Relaxed structures: Ca2SiSe4

In Ca2SiSe4, a fraction x of the Se atoms was replaced by Te. Every composition used one cell of 7 atoms with 4 of these sites, and the atoms and the lattice relaxed.

Ca2SiSe4 (Cmmm), relaxed in PBEsol (VASP):
{"group": "Cmmm", "cell": {"a": 8.522, "b": 11.521, "c": 3.787}, "sites": [["Ca", "4e", 0.25, 0.25, 0], ["Se", "4g", 0.2006, 0.5, 0], ["Se", "4j", 0, 0.2836, 0.5], ["Si", "2c", 0, 0.5, 0.5]]}

Ca2SiSe4 (Cmmm), relaxed in mBEEF (VASP):
{"group": "Cmmm", "cell": {"a": 8.654, "b": 11.629, "c": 3.843}, "sites": [["Ca", "4e", 0.25, 0.25, 0], ["Se", "4g", 0.1956, 0.5, 0], ["Se", "4j", 0, 0.2866, 0.5], ["Si", "2c", 0, 0.5, 0.5]]}

Ca2SiSe4 (Cmmm), relaxed in CAM-B3LYP (VASP):
{"group": "Cmmm", "cell": {"a": 8.597, "b": 11.588, "c": 3.839}, "sites": [["Ca", "4e", 0.25, 0.25, 0], ["Se", "4g", 0.1981, 0.5, 0], ["Se", "4j", 0, 0.2856, 0.5], ["Si", "2c", 0, 0.5, 0.5]]}

Ca2SiTeSe3 (Amm2), relaxed in mBEEF (VASP):
{"group": "Amm2", "cell": {"a": 3.923, "b": 12.157, "c": 8.464}, "sites": [["Ca", "4d", 0, 0.2374, 0.7606], ["Se", "2a", 0, 0, 0.6962], ["Se", "4e", 0.5, 0.2062, 0.5062], ["Si", "2b", 0.5, 0, 0.4954], ["Te", "2a", 0, 0, 0.2749]]}

Ca2SiTe2Se2 (Cmmm), unstable to distortion according to a learned potential, relaxed in r2SCAN (GPAW):
{"group": "Cmmm", "cell": {"a": 9.549, "b": 11.331, "c": 4.012}, "sites": [["Ca", "4e", 0.25, 0.25, 0], ["Se", "4g", 0.18, 0.5, 0], ["Si", "2c", 0, 0.5, 0.5], ["Te", "4j", 0, 0.2617, 0.5]]}

Ca2SiTe2Se2 (Cmmm), unstable to distortion according to a learned potential, relaxed in mBEEF (VASP):
{"group": "Cmmm", "cell": {"a": 9.634, "b": 11.398, "c": 4.045}, "sites": [["Ca", "4e", 0.25, 0.25, 0], ["Se", "4g", 0.1761, 0.5, 0], ["Si", "2c", 0, 0.5, 0.5], ["Te", "4j", 0, 0.2676, 0.5]]}

Ca2SiTe2Se2 (Cmmm), unstable to distortion according to a learned potential, relaxed in CAM-B3LYP (VASP):
{"group": "Cmmm", "cell": {"a": 9.579, "b": 11.443, "c": 4.068}, "sites": [["Ca", "4e", 0.25, 0.25, 0], ["Se", "4g", 0.1792, 0.5, 0], ["Si", "2c", 0, 0.5, 0.5], ["Te", "4j", 0, 0.2687, 0.5]]}

Ca2SiTe3Se (Amm2), unstable to distortion according to a learned potential, relaxed in mBEEF (VASP):
{"group": "Amm2", "cell": {"a": 4.135, "b": 11.971, "c": 9.413}, "sites": [["Ca", "4d", 0, 0.2334, 0.7606], ["Se", "2a", 0, 0, 0.6755], ["Si", "2b", 0.5, 0, 0.4915], ["Te", "2a", 0, 0, 0.2969], ["Te", "4e", 0.5, 0.2225, 0.5074]]}

Ca2SiTe4 (Cmmm), relaxed in mBEEF (VASP):
{"group": "Cmmm", "cell": {"a": 9.317, "b": 12.615, "c": 4.162}, "sites": [["Ca", "4e", 0.25, 0.25, 0], ["Si", "2c", 0, 0.5, 0.5], ["Te", "4g", 0.2001, 0.5, 0], ["Te", "4j", 0, 0.2848, 0.5]]}
